Relaxed structures: Pb(001) on HfO2(100) (polar orthorhombic hafnia structure)

The metal film is strained to fit the substrate, and the learned potential PET-MAD placed it. DFT then relaxed the substrate's upper half and the film's two nearest planes, with the rest of the film rigid.

The strained film alone (36 Pb atoms), relaxed in r2SCAN+rVV10:
36
Lattice="10.0359 0 0 0 10.0897 0 0 0 31.7848" pbc="T T F"
Pb 0.437 1.006 18.374
Pb 3.774 1.006 18.38
Pb 7.125 1.002 18.398
Pb 0.439 4.366 18.37
Pb 3.787 4.37 18.375
Pb 7.127 4.369 18.368
Pb 0.442 7.729 18.396
Pb 3.786 7.73 18.359
Pb 7.129 7.724 18.382
Pb 2.109 2.687 20.757
Pb 5.456 2.687 20.759
Pb 8.802 2.688 20.757
Pb 8.803 6.046 20.762
Pb 2.115 6.05 20.76
Pb 5.456 6.05 20.755
Pb 2.111 9.411 20.758
Pb 5.451 9.408 20.761
Pb 8.8 9.411 20.77
Pb 0.441 1.005 23.584
Pb 3.786 1.005 23.584
Pb 7.131 1.005 23.584
Pb 0.441 4.368 23.584
Pb 3.786 4.368 23.584
Pb 7.131 4.368 23.584
Pb 0.441 7.732 23.584
Pb 3.786 7.732 23.584
Pb 7.131 7.732 23.584
Pb 2.113 2.687 26.061
Pb 5.459 2.687 26.061
Pb 8.804 2.687 26.061
Pb 2.113 6.05 26.061
Pb 5.459 6.05 26.061
Pb 8.804 6.05 26.061
Pb 2.113 9.413 26.061
Pb 5.459 9.413 26.061
Pb 8.804 9.413 26.061

The substrate's slab alone (32 Hf and 64 O atoms), relaxed in r2SCAN+rVV10:
96
Lattice="10.0359 0 0 0 10.0897 0 0 0 31.7848" pbc="T T F"
O 0.029 1.264 5.5
O 5.047 1.264 5.5
O 0.029 6.309 5.5
O 5.047 6.309 5.5
O 2.472 3.974 5.725
O 7.49 3.974 5.725
O 2.472 9.019 5.725
O 7.49 9.019 5.725
Hf 1.206 2.541 6.446
Hf 6.223 2.541 6.446
Hf 1.206 7.586 6.446
Hf 6.223 7.586 6.446
Hf 3.811 0.1 6.627
Hf 8.829 0.1 6.627
Hf 3.811 5.145 6.627
Hf 8.829 5.145 6.627
O 2.745 1.667 7.285
O 7.763 1.667 7.285
O 2.745 6.712 7.285
O 7.763 6.712 7.285
O 0.121 3.818 7.59
O 5.139 3.818 7.59
O 0.121 8.863 7.59
O 5.139 8.863 7.59
O 0.131 1.307 8.073
O 5.149 1.307 8.073
O 0.131 6.352 8.073
O 5.149 6.352 8.073
O 2.789 4.288 8.456
O 7.807 4.288 8.456
O 2.789 9.333 8.456
O 7.807 9.333 8.456
Hf 3.814 2.564 9.026
Hf 8.832 2.564 9.026
Hf 3.814 7.609 9.026
Hf 8.832 7.609 9.026
Hf 1.154 0.035 9.335
Hf 6.172 0.035 9.335
Hf 1.154 5.08 9.335
Hf 6.172 5.08 9.335
O 2.147 1.829 9.875
O 7.165 1.829 9.875
O 2.147 6.874 9.875
O 7.165 6.874 9.875
O 4.814 3.781 10.414
O 9.832 3.781 10.414
O 4.814 8.826 10.414
O 9.832 8.826 10.414
O 4.814 1.259 10.576
O 9.832 1.259 10.576
O 4.814 6.303 10.576
O 9.832 6.303 10.576
O 2.162 4.322 11.085
O 7.18 4.322 11.085
O 2.162 9.367 11.085
O 7.18 9.367 11.085
Hf 1.156 2.553 11.652
Hf 6.173 2.553 11.652
Hf 1.156 7.598 11.652
Hf 6.173 7.598 11.652
Hf 3.812 0.032 11.956
Hf 8.83 0.032 11.956
Hf 3.812 5.077 11.956
Hf 8.83 5.077 11.956
O 2.783 1.749 12.531
O 7.801 1.749 12.531
O 2.783 6.794 12.531
O 7.801 6.794 12.531
O 0.133 3.827 12.91
O 5.151 3.827 12.91
O 0.133 8.872 12.91
O 5.151 8.872 12.91
O 0.118 1.291 13.398
O 5.136 1.291 13.398
O 0.118 6.336 13.398
O 5.136 6.336 13.398
O 2.741 4.177 13.69
O 7.758 4.177 13.69
O 2.741 9.222 13.69
O 7.758 9.222 13.69
Hf 3.81 2.615 14.357
Hf 8.828 2.615 14.357
Hf 3.81 7.66 14.357
Hf 8.828 7.66 14.357
Hf 1.206 0.012 14.535
Hf 6.223 0.012 14.535
Hf 1.206 5.057 14.535
Hf 6.223 5.057 14.535
O 2.475 1.442 15.259
O 7.493 1.442 15.259
O 2.475 6.487 15.259
O 7.493 6.487 15.259
O 0.027 3.782 15.482
O 5.045 3.782 15.482
O 0.027 8.827 15.482
O 5.045 8.827 15.482

The strained film alone (36 Pb atoms), relaxed in r2SCAN+rVV10:
36
Lattice="10.0359 0 0 0 10.0897 0 0 0 31.7848" pbc="T T F"
Pb 0.437 1.022 17.348
Pb 3.782 1.022 17.348
Pb 7.127 1.022 17.348
Pb 0.437 4.386 17.348
Pb 3.782 4.386 17.348
Pb 7.127 4.386 17.348
Pb 0.436 7.749 17.348
Pb 3.782 7.749 17.348
Pb 7.127 7.749 17.348
Pb 2.109 2.704 19.767
Pb 5.454 2.704 19.767
Pb 8.799 2.704 19.767
Pb 2.109 6.067 19.767
Pb 5.454 6.067 19.767
Pb 8.799 6.067 19.767
Pb 2.109 9.43 19.767
Pb 5.454 9.43 19.767
Pb 8.799 9.43 19.767
Pb 0.438 1.026 22.624
Pb 3.783 1.026 22.624
Pb 7.128 1.026 22.624
Pb 0.438 4.39 22.624
Pb 3.783 4.39 22.624
Pb 7.128 4.39 22.624
Pb 0.438 7.753 22.624
Pb 3.783 7.753 22.624
Pb 7.128 7.753 22.624
Pb 2.11 2.708 25.101
Pb 5.456 2.708 25.101
Pb 8.801 2.708 25.101
Pb 2.11 6.071 25.101
Pb 5.456 6.071 25.101
Pb 8.801 6.071 25.101
Pb 2.11 9.435 25.101
Pb 5.456 9.435 25.101
Pb 8.801 9.435 25.101
